Relaxed surfaces of MgO2 (Pa-3)

Miller indices refer to the conventional cell with roughly a = 4.8 Å. A slab's termination, or an adsorbate's site, needn't be the most stable one. Unless it was free, the lattice is the bulk crystal's, which may come from another functional.

A (111) slab (32 Mg and 64 O atoms), relaxed in r2SCAN with the first 34 atoms held:
96
Lattice="6.8253 0 0 0 11.8218 0 0 0 25.4657" pbc="T T F"
O 3.413 1.97 10.941
O 0 7.881 10.941
Mg 0 0 11.588
Mg 3.413 0 11.588
Mg 1.706 2.955 11.588
Mg 5.119 2.955 11.588
Mg 0 5.911 11.588
Mg 3.413 5.911 11.588
Mg 1.706 8.866 11.588
Mg 5.119 8.866 11.588
O 0 3.941 12.235
O 3.413 9.851 12.235
O 5.119 0.282 12.733
O 1.097 1.337 12.733
O 4.022 4.292 12.733
O 1.706 6.192 12.733
O 4.51 7.248 12.733
O 0.609 10.203 12.733
O 2.316 0.633 13.23
O 5.119 1.689 13.23
O 2.803 3.589 13.23
O 5.728 6.544 13.23
O 1.706 7.6 13.23
O 6.216 9.5 13.23
O 0 3.941 13.728
O 3.413 9.851 13.728
Mg 0 1.97 14.375
Mg 3.413 1.97 14.375
Mg 1.706 4.926 14.375
Mg 5.119 4.926 14.375
Mg 0 7.881 14.375
Mg 3.413 7.881 14.375
Mg 1.706 10.837 14.375
Mg 5.119 10.837 14.375
O 3.53 0.638 7.017
O 2.467 3.156 7.038
O 2.206 1.926 7.082
O 1.316 9.295 7.148
O 2.208 8.531 7.696
O 2.912 11.528 7.669
O 5.283 2.987 7.977
O 6.761 5.948 7.976
O 5.18 8.957 8.008
O 6.751 0.066 8.2
O 3.456 5.892 8.195
Mg 5.097 6.981 8.5
Mg 3.693 3.99 8.64
Mg 1.711 6.64 8.639
Mg 5.219 1.15 8.703
Mg 6.692 4.106 8.747
Mg 6.725 10.008 8.655
Mg 3.566 9.78 8.814
Mg 1.533 0.887 8.877
O 3.345 1.935 9.477
O 6.778 7.856 9.529
O 0.622 2.398 9.915
O 1.722 10.125 9.895
O 4.52 11.227 9.938
O 1.153 5.184 10.021
O 3.941 8.186 10.044
O 5.157 4.303 10.086
O 6.253 1.684 10.444
O 2.387 4.523 10.43
O 2.726 7.498 10.446
O 5.128 5.693 10.473
O 5.7 10.489 10.46
O 1.72 11.489 10.488
O 0.013 11.807 15.061
O 3.368 5.951 15.17
O 4.498 3.325 15.43
O 0.654 6.269 15.392
O 1.7 2.341 15.514
O 5.101 8.014 15.482
O 3.977 0.287 15.57
O 1.122 9.27 15.646
O 5.634 2.52 15.914
O 6.361 5.466 15.931
O 5.165 9.439 15.862
O 1.723 3.703 16.132
O 2.423 8.697 16.138
O 2.66 11.574 16.055
O 6.783 11.813 16.479
O 3.291 6.002 16.672
Mg 3.678 10.158 16.932
Mg 1.537 7.107 16.96
Mg 1.853 1.285 17.238
Mg 6.674 3.669 17.188
Mg 3.651 3.826 17.219
Mg 5.376 6.526 17.312
Mg 6.495 9.609 17.343
Mg 5.198 0.991 17.54
O 3.52 1.985 17.862
O 6.806 7.764 17.859
O 0.171 1.868 18.008
O 5.228 4.685 18.021
O 5.083 10.833 18.063

A (111) slab (32 Mg and 64 O atoms), relaxed in r2SCAN with the first 34 atoms held:
96
Lattice="6.8253 0 0 0 11.8218 0 0 0 25.4657" pbc="T T F"
O 3.413 1.97 10.941
O 0 7.881 10.941
Mg 0 0 11.588
Mg 3.413 0 11.588
Mg 1.706 2.955 11.588
Mg 5.119 2.955 11.588
Mg 0 5.911 11.588
Mg 3.413 5.911 11.588
Mg 1.706 8.866 11.588
Mg 5.119 8.866 11.588
O 0 3.941 12.235
O 3.413 9.851 12.235
O 5.119 0.282 12.733
O 1.097 1.337 12.733
O 4.022 4.292 12.733
O 1.706 6.192 12.733
O 4.51 7.248 12.733
O 0.609 10.203 12.733
O 2.316 0.633 13.23
O 5.119 1.689 13.23
O 2.803 3.589 13.23
O 5.728 6.544 13.23
O 1.706 7.6 13.23
O 6.216 9.5 13.23
O 0 3.941 13.728
O 3.413 9.851 13.728
Mg 0 1.97 14.375
Mg 3.413 1.97 14.375
Mg 1.706 4.926 14.375
Mg 5.119 4.926 14.375
Mg 0 7.881 14.375
Mg 3.413 7.881 14.375
Mg 1.706 10.837 14.375
Mg 5.119 10.837 14.375
O 3.543 0.648 7.037
O 2.461 3.166 7.043
O 2.208 1.933 7.071
O 1.24 9.261 7.129
O 2.151 8.542 7.699
O 2.903 11.53 7.666
O 5.281 2.985 7.975
O 6.751 5.931 7.966
O 5.139 8.956 7.996
O 6.741 0.056 8.206
O 3.453 5.895 8.199
Mg 5.103 6.983 8.488
Mg 3.691 3.993 8.644
Mg 1.696 6.636 8.632
Mg 5.204 1.146 8.695
Mg 6.688 4.099 8.746
Mg 6.694 9.993 8.666
Mg 3.539 9.794 8.799
Mg 1.53 0.883 8.869
O 3.336 1.941 9.478
O 6.821 7.866 9.526
O 0.619 2.395 9.914
O 1.711 10.125 9.895
O 4.511 11.227 9.936
O 1.151 5.187 10.019
O 3.94 8.201 10.04
O 5.156 4.31 10.088
O 6.25 1.683 10.438
O 2.382 4.522 10.434
O 2.738 7.502 10.442
O 5.128 5.699 10.473
O 5.69 10.49 10.461
O 1.716 11.49 10.485
O 0.013 11.802 15.055
O 3.366 5.953 15.168
O 4.499 3.322 15.432
O 0.651 6.268 15.395
O 1.7 2.347 15.517
O 5.101 8.015 15.484
O 3.979 0.29 15.571
O 1.124 9.266 15.639
O 5.643 2.53 15.916
O 6.356 5.468 15.931
O 5.16 9.439 15.862
O 1.724 3.709 16.134
O 2.424 8.697 16.136
O 2.662 11.577 16.051
O 6.801 11.797 16.479
O 3.288 6.006 16.67
Mg 3.673 10.16 16.935
Mg 1.535 7.113 16.959
Mg 1.842 1.284 17.238
Mg 6.675 3.67 17.202
Mg 3.65 3.833 17.215
Mg 5.37 6.539 17.304
Mg 6.494 9.629 17.337
Mg 5.212 0.988 17.545
O 3.523 1.986 17.852
O 6.803 7.776 17.852
O 0.171 1.878 18.025
O 5.227 4.699 18.021
O 5.071 10.833 18.069
